Relaxed surfaces of CuGe12Si16P3 (P1)

Miller indices refer to the conventional cell with roughly a = 6.8 Å, b = 10.3 Å, c = 10.4 Å, alpha = 81.7°, beta = 83.8°, gamma = 70.9°. A slab's termination, or an adsorbate's site, needn't be the most stable one. Unless it was free, the lattice is the bulk crystal's, which may come from another functional.

A (001) slab (4 Cu, 48 Ge, 12 P and 64 Si atoms), relaxed in r2SCAN with the first 76 atoms held:
128
Lattice="10.2749 0 0 4.4019 12.6958 0 0 0 34.4304" pbc="T T F"
Ge 11.097 3.431 11.443
Ge 13.298 9.778 11.443
Si 2.237 5.363 11.596
Si 4.438 11.711 11.596
Si 4.393 4.533 11.977
Si 6.594 10.881 11.977
Ge 3.664 0.062 12.223
Ge 5.865 6.41 12.223
Si 8.087 5.616 12.723
Si 10.288 11.964 12.723
Ge 7.38 1.121 12.874
Ge 9.581 7.469 12.874
Si 9.588 0.357 13.375
Si 11.789 6.705 13.375
Si 11.033 2.206 13.52
Si 13.234 8.554 13.52
Si 2.935 1.517 13.998
Si 5.136 7.865 13.998
Ge 4.36 3.424 14.082
Ge 6.561 9.772 14.082
Ge 6.585 2.62 14.628
Ge 8.786 8.968 14.628
Si 8.068 4.474 14.799
Si 10.269 10.822 14.799
Ge 10.323 3.714 15.275
Ge 12.524 10.062 15.275
Si 11.849 5.569 15.419
Si 14.05 11.917 15.419
Ge 2.823 0.299 16.064
Ge 3.654 4.641 16.071
Ge 5.024 6.647 16.064
Ge 5.855 10.989 16.071
Ge 7.308 5.892 16.587
Ge 9.509 12.24 16.587
Ge 6.646 1.459 16.776
Ge 8.847 7.807 16.776
Ge 8.89 0.607 17.215
Ge 11.091 6.955 17.215
P 10.393 2.471 17.384
P 12.593 8.819 17.384
P 2.252 1.774 17.865
P 4.453 8.122 17.865
Cu 3.696 3.452 18.078
Cu 5.896 9.8 18.078
P 5.827 2.859 18.471
P 8.028 9.206 18.471
Si 7.352 4.587 18.599
Si 9.553 10.935 18.599
Si 9.603 3.924 19.042
Si 11.804 10.272 19.042
Si 11.103 5.756 19.289
Si 13.304 12.104 19.289
Si 2.989 4.933 19.641
Si 5.19 11.281 19.641
Si 2.153 0.479 19.798
Si 4.354 6.827 19.798
Si 6.615 6.151 20.239
Si 8.816 12.498 20.239
Si 5.901 1.654 20.413
Si 8.102 8.002 20.413
Si 8.049 0.849 20.931
Si 10.25 7.197 20.931
Ge 9.56 2.703 21.11
Ge 11.761 9.051 21.11
Ge 1.57 1.991 21.588
Ge 3.771 8.339 21.588
Si 2.984 3.923 21.742
Si 5.185 10.271 21.742
Si 5.141 3.094 22.123
Si 7.342 9.441 22.123
Ge 6.613 4.97 22.368
Ge 8.813 11.318 22.368
Si 8.834 4.176 22.868
Si 11.035 10.524 22.868
Ge 10.328 6.029 23.019
Ge 12.529 12.377 23.019
Ge 7.656 2.594 7.084
P 9.732 3.997 7.256
P 11.446 9.534 7.651
P 1.481 3.217 7.763
P 3.373 9.532 7.858
P 5.608 4.101 8.245
Cu 3.245 4.571 8.262
P 7.264 10.579 8.268
Cu 5.033 10.952 8.305
Si 9.155 5.618 8.691
Si 8.721 12.114 8.843
Si 8.003 0.853 8.918
Si 6.851 5.845 8.851
Si 10.993 11.533 8.853
Si 10.666 7.545 9.049
Si 10.18 0.1 9.508
Si 2.399 6.373 9.473
Si 1.402 1.954 9.602
Si 3.733 8.284 9.691
Si 3.64 1.291 10.077
Si 5.963 7.613 10.114
Si 5.189 3.097 10.274
Si 7.415 9.475 10.255
Si 7.346 2.259 10.738
Si 9.578 8.668 10.804
Ge 8.8 4.256 10.858
Ge 11.022 10.526 11.021
Si 2.272 5.26 23.499
Si 4.425 11.555 23.587
Si 1.479 0.766 23.708
Si 3.685 7.131 23.665
Si 3.688 0.1 24.137
Si 5.869 6.458 24.162
Ge 5.203 1.961 24.318
Ge 7.231 8.447 24.331
Ge 9.459 7.564 24.772
Si 11.04 9.307 24.847
Ge 7.43 0.999 24.917
Si 8.779 3.056 25
Ge 11.125 2.644 25.096
Ge 13.134 8.388 25.529
Si 2.401 4.373 25.684
Si 4.139 10.526 25.717
Ge 6.27 4.87 25.902
Ge 8.19 11.237 25.952
Ge 10.627 11.195 26.281
Ge 4.498 3.227 26.383
Ge 10.11 6.015 26.51
Ge 6.367 9.572 26.546
Ge 12.789 12.218 26.932
Ge 8.36 4.282 27.109
Ge 12.428 6.402 27.198

A (100) slab (2 Cu, 24 Ge, 6 P and 32 Si atoms), relaxed in r2SCAN with the first 32 atoms held:
64
Lattice="10.274 0 0 -1.4768 10.1638 0 0 0 24.593" pbc="T T F"
Si 5.736 0.878 10.29
Ge 9.442 2.127 10.271
Ge 6.437 4.779 10.284
P -0.131 6.069 10.311
Si 3.392 7.273 10.31
Si 2.741 3.466 10.355
Ge 7.366 8.505 10.411
Si 0.528 9.715 10.357
Si 7.918 0.438 11.009
Ge 8.726 4.338 11.015
Si 2.743 9.41 11.014
Si 1.385 1.691 11.068
Ge 4.973 2.999 11.086
Si 1.961 5.562 11.083
Ge 5.624 6.931 11.062
Cu -0.757 8.042 11.186
Ge 7.924 0.493 13.415
Si 1.288 1.725 13.446
Si 5.704 6.883 13.442
P -0.837 8.129 13.407
Ge 2.759 9.329 13.412
Si 4.975 3.029 13.47
Ge 8.695 4.361 13.479
Si 1.94 5.584 13.463
Si 7.184 2.651 14.241
P 8.709 10.154 14.208
Ge 3.498 1.318 14.294
Si 0.594 3.827 14.343
Ge 4.208 5.178 14.25
Ge 7.907 6.532 14.33
Si 4.977 8.938 14.275
Si 1.246 7.702 14.356
Ge 7.392 2.522 6.721
Ge 8.147 6.349 6.794
Si 0.529 3.789 6.915
P 10.218 0.138 7.048
Si 1.203 7.532 6.98
Ge 3.551 1.131 7.626
Si 4.43 5.039 7.664
Si 5.149 8.914 7.655
Si 6.709 4.66 7.814
Si 5.915 0.937 7.936
P 9.518 2.107 7.921
Ge 2.708 3.397 7.927
Ge 3.475 7.225 7.878
Ge 7.443 8.477 7.871
Si -0.084 5.83 8.002
Si 0.464 9.579 7.97
Ge 10.17 0.194 16.593
P 0.676 3.807 16.598
Ge 7.268 2.51 16.668
Si 4.06 5.101 16.698
Si 1.309 7.698 16.732
Si 4.954 9.182 16.681
Si 3.67 1.524 16.772
Si 3.572 7.352 16.829
Si 0.752 9.913 16.821
Ge 6.369 4.724 16.939
Ge 8.065 6.426 16.897
Si 7.156 8.557 16.861
Cu 0.026 5.878 16.988
Si 2.665 3.467 17.634
Ge 9.514 2.305 17.768
Ge 5.745 0.986 17.916

A (-112) slab (3 Cu, 36 Ge, 9 P and 48 Si atoms), relaxed in r2SCAN with the first 35 atoms held:
96
Lattice="13.9918 0 0 2.6927 13.7268 0 0 0 24.454" pbc="T T F"
Si 2.609 8.284 10.391
Si 2.587 2.835 10.493
Si 9.592 4.313 10.515
Ge 12.294 12.567 10.747
Ge 12.257 7.057 10.909
Si 5.289 11.113 10.899
Ge 12.436 1.408 11.112
Si 5.214 5.681 11.052
Ge 5.272 0.145 11.248
Si 7.93 8.495 11.409
Ge 15.038 9.817 11.372
Ge 0.968 4.266 11.527
Ge 7.958 2.976 11.674
P 3.687 12.582 11.734
Ge 10.636 11.166 11.86
P 3.732 7.117 12.037
Si 10.656 5.673 12.084
Si 3.617 1.58 12.234
Ge 10.638 0.332 12.357
Si 13.369 8.506 12.506
Si 6.3 9.747 12.508
Si 13.284 2.989 12.659
Si 6.291 4.394 12.741
Ge 16.136 11.277 13.022
Si 9.054 12.59 12.958
Ge 2.09 5.795 13.063
Ge 8.981 7.107 13.06
P 2.027 0.211 13.272
Si 8.975 1.67 13.409
Cu 4.838 8.361 13.547
Si 11.734 9.876 13.539
Si 11.726 4.371 13.724
Si 4.761 2.933 13.837
Si 7.432 11.21 13.939
Si 14.436 12.688 13.961
Ge 7.846 3.865 7.029
Ge 9.66 7.401 7.532
Ge 2.577 5.378 7.626
Ge 10.732 11.832 7.825
Ge 13.371 9.073 7.869
Ge 5.637 8.18 8.004
Si 7.889 8.975 7.999
Si 0.908 3.708 8.079
Ge 9.431 2.199 8.153
Si 4.895 13.346 8.282
P 12.819 4.555 8.366
P 15.238 12.593 8.449
Si 3.222 11.717 8.47
Ge 6.078 3.254 8.604
Si 8.542 11.135 8.587
Si 15.191 7.166 8.797
Ge 8.425 5.623 8.854
Si 1.272 1.604 9
Si 8.432 0.192 9.06
Si 11.3 8.36 9.117
Si 4.204 9.72 9.325
Si 4.053 4.364 9.4
Ge 11.368 2.952 9.485
Ge 13.89 10.971 9.53
Ge 6.773 12.472 9.614
Si 6.768 7.047 9.904
P 13.866 5.69 9.969
Cu 2.72 13.643 9.986
Si 6.814 1.544 10.107
Si 9.663 9.709 10.237
Ge 14.387 7.141 14.211
Si 7.414 5.733 14.271
Ge 0.458 1.673 14.354
Si 7.417 0.287 14.495
Ge 10.149 8.573 14.694
Ge 3.334 10.108 14.748
Si 10.2 3.084 14.944
Ge 3.168 4.491 14.877
Ge 5.872 12.677 15.053
P 6.024 7.299 15.178
Ge 12.906 11.239 15.156
P 5.801 1.618 15.412
Si 12.838 0.324 15.528
Ge 12.652 5.858 15.465
Ge 1.998 8.244 15.735
Si 8.445 9.916 15.679
Si 8.6 4.573 15.966
Si 1.613 2.985 16.055
Si 13.429 3.722 16.215
Si 11.172 12.738 16.216
Ge 4.009 6.483 16.256
Si 14.965 10.342 16.331
Cu 6.913 3.219 16.357
Si 4.648 11.174 16.499
Si 9.03 12.015 16.52
Si 2.532 12.085 16.457
Si 9.25 6.705 16.553
Si 11.356 7.636 16.647
P 7.394 8.135 16.741
Ge 4.546 0.098 16.849
Ge 11.637 2.131 16.767

A (001) slab (2 Cu, 24 Ge, 6 P and 32 Si atoms), relaxed in r2SCAN with the first 36 atoms held:
64
Lattice="6.7186 0 0 -3.3659 9.7079 0 0 0 33.9915" pbc="T T F"
Ge -0.158 9.361 11.443
Si 0.919 0.356 11.596
Si 0.996 2.666 11.977
Ge 5.46 3.442 12.223
Si -1.237 5.801 12.723
Ge 3.242 6.605 12.874
Si 3.241 8.942 13.375
Si 1.02 9.701 13.52
Si 4.324 2.276 13.998
Ge 2.056 2.998 14.082
Ge 2.086 5.364 14.628
Si -0.151 6.158 14.799
Ge -0.172 8.537 15.275
Si -2.425 9.371 15.419
Ge 1.137 1.932 16.071
Ge 5.511 2.569 16.064
Ge -1.243 4.974 16.587
Ge 3.163 5.801 16.776
Ge 3.233 8.201 17.215
P 0.979 9.009 17.384
P 4.305 1.546 17.865
Cu 2.247 2.361 18.078
P 2.109 4.569 18.471
Si -0.024 5.443 18.599
Si -0.135 7.788 19.042
Si -2.357 8.605 19.289
Si 1.078 1.208 19.641
Si 5.56 1.877 19.798
Si -1.259 4.235 20.239
Si 3.223 5.033 20.413
Si 3.28 7.327 20.931
Ge 1.033 8.147 21.11
Ge 4.323 0.831 21.588
Si 2.034 1.534 21.742
Si 2.112 3.844 22.123
Ge -0.143 4.619 22.368
Ge 1.767 6.428 7.102
P -0.283 7.83 7.245
P 3.116 0.261 7.826
P 1.047 3.862 8.247
Cu 1.296 1.511 8.264
Si -1.003 4.433 8.847
Si -1.376 6.713 8.864
Si 3.104 7.406 8.993
Si 6.647 0.036 9.464
Si 4.378 0.723 9.622
Si 4.3 3.054 10.097
Si 2.094 3.912 10.293
Si 2.146 6.216 10.788
Ge -0.13 6.944 10.952
Si -0.096 6.966 22.853
Ge -2.347 7.764 22.987
Si 1.013 0.392 23.516
Si 5.503 1.134 23.672
Si 5.395 3.422 24.122
Ge 3.102 4.165 24.363
Ge 3.357 6.602 24.888
Si 1.051 7.378 24.893
Ge 0.903 9.697 25.347
Si 1.964 0.496 25.667
Ge 0.082 4.078 25.933
Ge -0.669 6.401 26.281
Ge 2.236 2.914 26.523
Ge -2.403 8.098 26.891

A (100) slab (2 Cu, 24 Ge, 6 P and 32 Si atoms), relaxed in r2SCAN with the first 32 atoms held:
64
Lattice="10.274 0 0 -1.4768 10.1638 0 0 0 24.5614" pbc="T T F"
Ge 7.924 0.493 10.214
Si 1.288 1.725 10.244
Si 5.704 6.883 10.24
P -0.837 8.129 10.206
Ge 2.759 9.329 10.211
Si 4.975 3.029 10.269
Ge 8.695 4.361 10.278
Si 1.94 5.584 10.262
Si 7.184 2.651 11.039
Ge 4.208 5.178 11.049
P 8.709 10.154 11.006
Ge 3.498 1.318 11.093
Si 0.594 3.827 11.142
Ge 7.907 6.532 11.129
Si 4.977 8.938 11.074
Si 1.246 7.702 11.155
Ge 10.171 0.017 13.407
Ge 7.166 2.669 13.42
P 0.599 3.959 13.447
Si 4.122 5.163 13.445
Si 4.988 8.932 13.425
Si 3.471 1.356 13.491
Ge 8.096 6.395 13.547
Si 1.257 7.605 13.493
Si 3.472 7.3 14.149
Si 7.17 8.492 14.144
Ge 5.703 0.889 14.221
Ge 9.455 2.228 14.151
Si 2.691 3.452 14.219
Ge 6.353 4.82 14.197
Si 0.637 9.745 14.203
Cu -0.028 5.932 14.322
Ge 9.43 2.192 6.554
Si 3.285 7.257 6.693
P -0.173 6.094 7.024
Si 5.719 0.87 7.515
Ge 6.533 4.872 7.5
Ge 7.258 8.559 7.594
Si 0.49 9.784 7.579
Si 2.633 3.58 7.7
Si 7.991 0.647 7.758
Ge 4.933 3.068 7.826
Ge 8.882 4.292 7.781
Si 1.862 5.758 7.847
Ge 5.405 6.997 7.781
Si 2.756 9.298 7.758
Si 1.174 1.794 7.875
Cu -0.818 8.034 7.985
Si 1.358 5.713 16.317
Si 0.499 1.883 16.413
Si 2.251 3.507 16.493
Ge 6.831 8.741 16.528
Si 0.05 9.86 16.473
Si 5.258 1.048 16.636
Si 5.975 4.744 16.599
P -0.796 6.169 16.589
Ge 2.921 7.536 16.615
Si 5.197 6.929 16.733
Ge 8.64 2.445 17.212
P 8.998 8.196 17.418
Si 7.356 0.564 17.586
Ge 2.196 9.665 17.636
Ge 4.455 3.141 17.654
Ge 8.053 4.747 17.982

A (100) slab (2 Cu, 24 Ge, 6 P and 32 Si atoms), relaxed in r2SCAN with the first 32 atoms held:
64
Lattice="10.274 0 0 -1.4768 10.1638 0 0 0 24.5614" pbc="T T F"
Ge 7.924 0.493 10.214
Si 1.288 1.725 10.244
Si 5.704 6.883 10.24
P -0.837 8.129 10.206
Ge 2.759 9.329 10.211
Si 4.975 3.029 10.269
Ge 8.695 4.361 10.278
Si 1.94 5.584 10.262
Si 7.184 2.651 11.039
Ge 4.208 5.178 11.049
P 8.709 10.154 11.006
Ge 3.498 1.318 11.093
Si 0.594 3.827 11.142
Ge 7.907 6.532 11.129
Si 4.977 8.938 11.074
Si 1.246 7.702 11.155
Ge 10.171 0.017 13.407
Ge 7.166 2.669 13.42
P 0.599 3.959 13.447
Si 4.122 5.163 13.445
Si 4.988 8.932 13.425
Si 3.471 1.356 13.491
Ge 8.096 6.395 13.547
Si 1.257 7.605 13.493
Si 3.472 7.3 14.149
Si 7.17 8.492 14.144
Ge 5.703 0.889 14.221
Ge 9.455 2.228 14.151
Si 2.691 3.452 14.219
Ge 6.353 4.82 14.197
Si 0.637 9.745 14.203
Cu -0.028 5.932 14.322
Ge 9.438 2.184 6.557
Si 3.291 7.242 6.696
P -0.16 6.078 7.017
Si 5.732 0.857 7.538
Ge 6.538 4.859 7.509
Ge 7.271 8.544 7.599
Si 0.499 9.771 7.586
Si 2.642 3.566 7.689
Si 8.008 0.636 7.768
Ge 4.942 3.056 7.821
Ge 8.891 4.284 7.786
Ge 5.412 6.987 7.785
Si 2.765 9.286 7.758
Si 1.184 1.782 7.874
Si 1.871 5.746 7.861
Cu -0.803 8.017 7.986
Si 1.362 5.719 16.31
Si 0.555 1.867 16.419
Si 2.272 3.52 16.495
Ge 6.846 8.697 16.524
Si 0.098 9.848 16.482
Si 5.182 1.05 16.647
Si 5.978 4.732 16.595
P -0.794 6.171 16.589
Ge 2.926 7.542 16.609
Si 5.193 6.912 16.754
Ge 8.706 2.484 17.175
Si 7.365 0.611 17.332
P 9.016 8.2 17.427
Ge 4.454 3.156 17.694
Ge 2.2 9.633 17.733
Ge 8.053 4.745 17.978

A (120) slab (3 Cu, 36 Ge, 9 P and 48 Si atoms), relaxed in r2SCAN with the first 34 atoms held:
96
Lattice="10.274 0 0 -0.018 13.9979 0 0 0 27.6085" pbc="T T F"
P 0.642 13.323 11.336
Ge 10.172 5.362 11.671
Ge 4.966 12.252 11.746
Ge 6.45 2.617 11.888
Cu 1.449 9.69 11.966
Ge 0.644 1.509 12.331
Si 5.598 8.57 12.29
Si 2.071 5.917 12.522
Si 7.183 12.867 12.467
P 1.369 11.738 12.83
Si 6.452 4.788 12.873
Ge 7.83 9.106 12.919
Si 2.862 2.045 13.064
P 2.076 8.06 13.381
Si 7.213 0.996 13.47
Si 8.661 5.325 13.543
Si 3.452 12.415 13.62
Si 2.765 4.212 14.044
Si 7.911 11.24 13.973
Si 9.395 1.46 14.174
Si 4.168 8.544 14.167
Ge 8.643 7.488 14.537
Si 3.481 0.493 14.7
Ge 10.113 11.895 14.668
Ge 4.975 4.808 14.772
Ge 9.401 3.662 15.146
Ge 0.658 7.963 15.247
Si 4.147 10.708 15.158
Si 5.697 0.958 15.255
Ge 0.046 0.028 15.819
Si 4.948 6.995 15.756
P 1.389 4.166 15.937
Ge 6.414 11.248 15.86
Ge 0.628 10.203 16.272
Ge 9.49 13.903 6.931
Ge 4.786 11.584 7.186
Si 4.664 4.412 7.605
Si 6.533 8.075 7.636
Ge 4.543 6.848 7.847
Cu 0.84 5.01 8.006
Ge 0.091 11.72 7.954
Si 1.039 0.894 8.147
P 0.561 7.166 8.065
Si 2.447 11.293 8.399
Si 5.713 13.346 8.484
Ge 6.712 4.359 8.69
Si 6.341 10.221 8.744
Si 7.925 0.301 8.824
P 1.33 3.05 8.786
Si 2.567 7.523 9.021
Si 7.265 6.572 9.299
Si 8.656 10.687 9.414
Si 3.441 3.739 9.527
Si 2.085 13.369 9.505
Ge 7.849 2.521 9.83
Ge 9.503 7.041 9.999
Si 2.721 9.636 10.04
Ge 4.274 0.033 10.208
Ge 10.128 3.099 10.636
Si 3.414 5.88 10.579
Ge 8.644 12.809 10.579
Si 4.952 10.114 10.652
Si 4.23 2.203 11.147
Ge 9.558 9.213 11.107
Ge 5.716 6.389 11.231
Ge 5.736 3.094 16.318
Ge 7.188 7.379 16.515
Cu 2.218 0.438 16.655
Si 6.423 13.45 16.905
Ge 1.338 6.361 16.961
Si 7.957 3.67 17.079
Si 2.823 10.799 17.075
P 1.995 2.565 17.357
Si 7.197 9.552 17.416
Si 3.561 7.002 17.702
Ge 8.679 13.918 17.7
Si 4.064 3.207 18.093
Si 9.335 10.079 18.089
Si 7.944 5.757 18.171
P 2.794 12.783 18.178
Si 8.684 2.171 18.719
Si 3.41 9.205 18.691
Si 5.011 13.218 18.806
Si 10.239 6.186 18.923
Ge 0.582 3.335 19.139
Ge 5.639 10.109 19.097
Si 5.142 1.539 19.312
Si 3.93 5.267 19.273
Ge 9.092 12.112 19.342
Si 6.23 4.809 19.548
Ge 10.098 8.55 19.837
Si 6.608 11.957 20.16
P 1.913 9.592 20.328
Ge 1.455 12.029 20.272
Ge 6.92 2.656 20.394
Ge 1.645 5.018 20.622

A (120) slab (3 Cu, 36 Ge, 9 P and 48 Si atoms), relaxed in r2SCAN with the first 34 atoms held:
96
Lattice="10.274 0 0 -0.018 13.9979 0 0 0 27.6085" pbc="T T F"
P 0.642 13.323 11.336
Ge 10.172 5.362 11.671
Ge 4.966 12.252 11.746
Ge 6.45 2.617 11.888
Cu 1.449 9.69 11.966
Ge 0.644 1.509 12.331
Si 5.598 8.57 12.29
Si 2.071 5.917 12.522
Si 7.183 12.867 12.467
P 1.369 11.738 12.83
Si 6.452 4.788 12.873
Ge 7.83 9.106 12.919
Si 2.862 2.045 13.064
P 2.076 8.06 13.381
Si 7.213 0.996 13.47
Si 8.661 5.325 13.543
Si 3.452 12.415 13.62
Si 2.765 4.212 14.044
Si 7.911 11.24 13.973
Si 9.395 1.46 14.174
Si 4.168 8.544 14.167
Ge 8.643 7.488 14.537
Si 3.481 0.493 14.7
Ge 10.113 11.895 14.668
Ge 4.975 4.808 14.772
Ge 9.401 3.662 15.146
Ge 0.658 7.963 15.247
Si 4.147 10.708 15.158
Si 5.697 0.958 15.255
Ge 0.046 0.028 15.819
Si 4.948 6.995 15.756
P 1.389 4.166 15.937
Ge 6.414 11.248 15.86
Ge 0.628 10.203 16.272
Ge 9.478 13.925 6.891
Ge 4.776 11.588 7.191
Si 4.667 4.408 7.614
Si 6.528 8.083 7.647
Ge 4.546 6.843 7.856
Ge 0.08 11.759 7.929
Si 1.138 0.881 8.023
Cu 0.859 4.996 8.012
P 0.565 7.15 8.056
Si 2.43 11.309 8.39
Si 5.707 13.339 8.504
Ge 6.719 4.356 8.694
Si 7.924 0.3 8.809
P 1.327 3.025 8.783
Si 6.325 10.228 8.752
Si 2.562 7.517 9.023
Si 7.265 6.574 9.301
Si 8.658 10.706 9.404
Si 3.424 3.732 9.525
Si 2.062 13.381 9.498
Ge 7.852 2.515 9.832
Ge 9.511 7.036 9.992
Si 2.701 9.64 10.022
Ge 4.252 0.028 10.212
Ge 10.135 3.1 10.629
Si 3.411 5.874 10.578
Ge 8.643 12.82 10.577
Si 4.932 10.111 10.66
Si 4.231 2.201 11.147
Ge 9.554 9.214 11.083
Ge 5.715 6.388 11.232
Ge 5.733 3.095 16.32
Ge 7.188 7.384 16.515
Cu 2.219 0.438 16.659
Si 6.428 13.451 16.901
Ge 1.338 6.358 16.959
Si 7.954 3.671 17.077
Si 2.824 10.796 17.076
P 1.99 2.571 17.364
Si 7.201 9.555 17.418
Si 3.56 7 17.701
Ge 8.684 13.923 17.707
Si 4.061 3.21 18.097
Si 9.346 10.049 18.1
Si 7.944 5.758 18.169
P 2.81 12.785 18.172
Si 8.681 2.178 18.723
Si 3.407 9.202 18.692
Si 5.024 13.223 18.807
Si 10.24 6.178 18.92
Ge 5.639 10.105 19.099
Ge 0.58 3.343 19.151
Si 5.149 1.544 19.313
Si 3.931 5.268 19.273
Ge 9.086 12.099 19.33
Si 6.235 4.812 19.548
Ge 10.074 8.531 19.879
Ge 1.445 12.012 20.245
Si 6.607 11.952 20.165
P 1.906 9.586 20.327
Ge 6.923 2.66 20.404
Ge 1.65 5.026 20.629

A (031) slab (4 Cu, 48 Ge, 12 P and 64 Si atoms), relaxed in r2SCAN with the first 64 atoms held:
128
Lattice="6.7186 0 0 0.0064 31.0556 0 0 0 24.6184" pbc="T T F"
P 1 21.414 10.241
Si 4.353 0.147 10.338
Ge 4.316 3.988 10.323
Si 1.01 5.93 10.343
P 4.311 11.698 10.33
Si 4.33 15.633 10.277
Si 1.003 17.691 10.256
Si 4.35 19.615 10.266
Ge 4.367 23.34 10.264
Ge 0.977 25.338 10.256
Si 4.373 27.292 10.306
Si 1.055 29.26 10.262
Ge 1.002 2.02 10.38
Ge 4.33 7.907 10.369
Si 1.085 9.89 10.351
Ge 1.143 13.533 10.351
Si 5.567 9.87 11.038
Ge 5.517 13.667 10.974
Ge 2.062 15.694 11
Si 5.508 5.94 11.115
Si 2.041 7.897 11.089
Ge 5.466 17.605 11.066
Si 2.114 19.603 11.083
Si 5.586 21.462 11.124
Ge 2.054 23.32 11.112
Si 5.458 25.328 11.068
Ge 2.133 27.304 11.124
Ge 5.527 29.247 11.101
Si 2.131 0.067 11.188
P 5.467 2.015 11.206
Si 2.063 4.012 11.169
Cu 2.253 11.652 11.17
Si 5.446 5.925 13.448
Si 2.118 7.983 13.428
Si 5.466 9.907 13.437
P 2.115 11.705 13.413
Ge 5.482 13.632 13.435
Ge 2.093 15.63 13.427
Si 2.171 19.552 13.433
Si 2.2 0.182 13.523
P 5.427 1.99 13.501
Ge 2.258 3.824 13.523
Si 5.488 17.583 13.477
Si 5.475 21.494 13.509
Ge 5.438 25.335 13.494
Si 2.132 27.277 13.514
Ge 5.452 29.254 13.54
Ge 2.124 23.367 13.551
Ge 6.633 3.958 14.146
Si 6.682 0.161 14.21
Ge 3.177 5.986 14.172
Ge 6.581 7.896 14.237
Si 6.574 15.62 14.24
Cu 3.368 1.943 14.342
Si 3.23 9.894 14.254
Si 6.701 11.754 14.295
Ge 3.169 13.611 14.284
Ge 3.249 17.595 14.296
Ge 6.642 19.539 14.272
Si 3.185 25.359 14.341
Si 6.63 27.287 14.287
Si 3.162 29.244 14.26
Si 3.253 21.414 14.359
P 6.589 23.362 14.377
Ge 6.584 3.999 6.684
Si 6.614 27.531 6.702
Ge 6.505 11.749 6.819
Ge 3.346 17.598 6.791
Ge 3.243 2.078 6.875
P 3.301 21.338 6.949
Si 3.336 10.099 6.978
P 6.564 0.147 7.097
Ge 3.361 13.613 7.074
Ge 0.087 23.277 7.512
Si 3.224 25.346 7.553
Si 6.695 19.533 7.668
Ge 0.875 25.583 7.724
Si 3.207 29.373 7.684
Si 3.4 5.99 7.753
Si 0.113 8.064 7.759
Ge 4.442 8.121 7.843
Si 6.698 15.536 7.756
Ge 4.344 23.241 7.767
Ge 4.473 27.354 7.841
Ge 0.957 2.085 7.889
Si 4.475 3.927 7.898
Ge 1.028 5.878 7.919
Si 1.173 10.08 7.947
Si 1.076 13.529 7.874
Si 4.376 15.672 7.914
Si 1.161 17.536 7.89
Si 4.339 19.562 7.891
Si 0.881 29.339 7.891
Si 4.46 0.273 7.972
Cu 1.249 21.347 7.989
P 4.444 11.759 8.099
Si 4.054 0.499 16.283
Si 6.424 0.244 16.531
Si 3.03 10.024 16.633
P 6.583 23.438 16.609
Si 6.565 27.411 16.625
Si 2.885 29.52 16.611
P 3.048 2.421 16.69
Ge 6.312 4.145 16.678
Ge 3.18 5.966 16.688
Si 6.609 8.203 16.691
Si 6.638 11.896 16.653
Ge 6.39 15.608 16.668
Si 3.048 21.655 16.727
Ge 3.057 13.904 16.815
Si 3.2 17.539 16.755
Ge 6.524 19.725 16.772
Ge 2.999 25.395 16.784
Ge 4.181 27.533 16.844
Si 4.146 19.654 16.917
Cu 4.389 23.497 16.87
Si 0.874 2.206 17.028
Si 0.846 6.131 16.976
Si 4.314 11.916 16.965
Si 0.89 17.629 17.046
Ge 4.282 8.076 17.05
P 0.835 13.76 17.601
Si 0.89 21.702 17.665
Ge 0.7 25.382 17.751
Ge 0.724 29.411 17.758
Ge 0.944 10.042 17.906
Si 4.249 15.727 17.851
Ge 4.175 4.1 18.021

A (021) slab (3 Cu, 36 Ge, 9 P and 48 Si atoms), relaxed in r2SCAN with the first 36 atoms held:
96
Lattice="6.7186 0 0 1.1218 21.5814 0 0 0 27.6905" pbc="T T F"
Ge 5.611 8.368 11.385
Ge 3.216 12.501 11.493
P 2.061 6.55 11.634
Ge 6.53 10.602 11.71
Si 5.553 4.765 11.92
Ge 3.267 8.592 11.982
Ge 2.079 2.806 12.229
Si 5.478 0.847 12.494
Cu 6.721 6.628 12.472
Si 3.316 4.846 12.603
Ge 3.187 20.504 12.76
Si 6.509 2.902 12.943
Ge 6.592 18.566 13.105
Si 3.257 0.97 13.257
Si 3.224 16.708 13.339
Si 6.639 14.774 13.549
Si 7.653 20.653 13.593
Si 3.238 12.834 13.882
P 4.338 18.682 13.923
Ge 6.561 10.895 14.12
Si 1.003 16.753 14.191
Ge 3.232 8.92 14.421
Ge 4.392 14.885 14.381
P 6.584 7.01 14.682
Ge 0.998 12.966 14.69
Si 4.323 11.004 14.925
Si 3.215 5.235 14.97
Si 6.586 3.33 15.244
Ge 0.919 9.024 15.263
Si 4.451 7.188 15.547
Si 3.195 1.298 15.566
Si 0.979 5.343 15.78
Ge 1.13 20.812 15.949
Ge 4.331 3.364 16.057
P 4.298 18.995 16.197
Ge 0.927 1.465 16.273
P 1.037 15.427 6.785
Ge 1.161 11.806 7.254
Ge 5.524 18.285 7.508
Ge 1.163 17.54 7.631
Ge 1.096 7.857 7.945
Si 4.553 13.925 7.89
Ge 4.257 6.079 8.134
Si 2.165 13.908 8.085
Cu 5.874 15.797 8.073
Si 5.674 11.939 8.333
Si 4.449 9.937 8.478
Si 2.125 10.012 8.631
Si 5.577 7.991 8.939
Si 1.077 0.272 8.97
Si 1.067 4.341 9.174
P 2.199 6.281 9.423
Ge 5.431 19.971 9.415
Si 4.508 2.413 9.496
Si 5.5 4.496 9.527
Ge 2.156 2.311 9.742
Ge 2.125 18.085 9.852
Ge 5.654 0.418 10.07
P 5.435 16.218 10.229
Si 3.208 20.201 10.308
Si 2.113 14.349 10.42
Si 5.465 12.489 10.653
Ge 6.533 18.244 10.742
Si 2.09 10.426 10.942
Si 3.274 16.333 11
Si 6.591 14.485 11.22
Si 1.046 17.216 16.463
Ge 5.489 21.036 16.577
Ge 4.272 15.221 16.788
Si 0.986 13.284 17.018
Si 5.528 17.264 17.099
Cu 2.216 19.032 17.246
Ge 4.307 11.33 17.295
Si 1.948 15.328 17.432
Ge 0.902 9.673 17.834
Si 5.497 13.349 17.79
Si 4.461 7.642 17.877
Si 0.845 5.786 18.116
Si 2.144 7.712 18.24
Si 2.165 11.769 18.33
Si 4.415 3.973 18.439
P 5.365 9.635 18.562
Ge 0.986 1.752 18.779
Ge 2.086 3.903 18.828
Ge 5.247 21.552 19.049
Si 5.381 1.977 19.069
Si 2.898 17.709 19.281
Ge 5.475 5.972 19.37
Si 5.297 17.63 19.409
Si 6.514 19.633 19.524
P 2.003 19.734 19.481
Si 1.757 15.636 19.73
Si 4.825 14.272 19.788
Ge 2 0.119 20.405
Ge 2.696 13.39 20.455
Ge 6.255 15.929 20.886
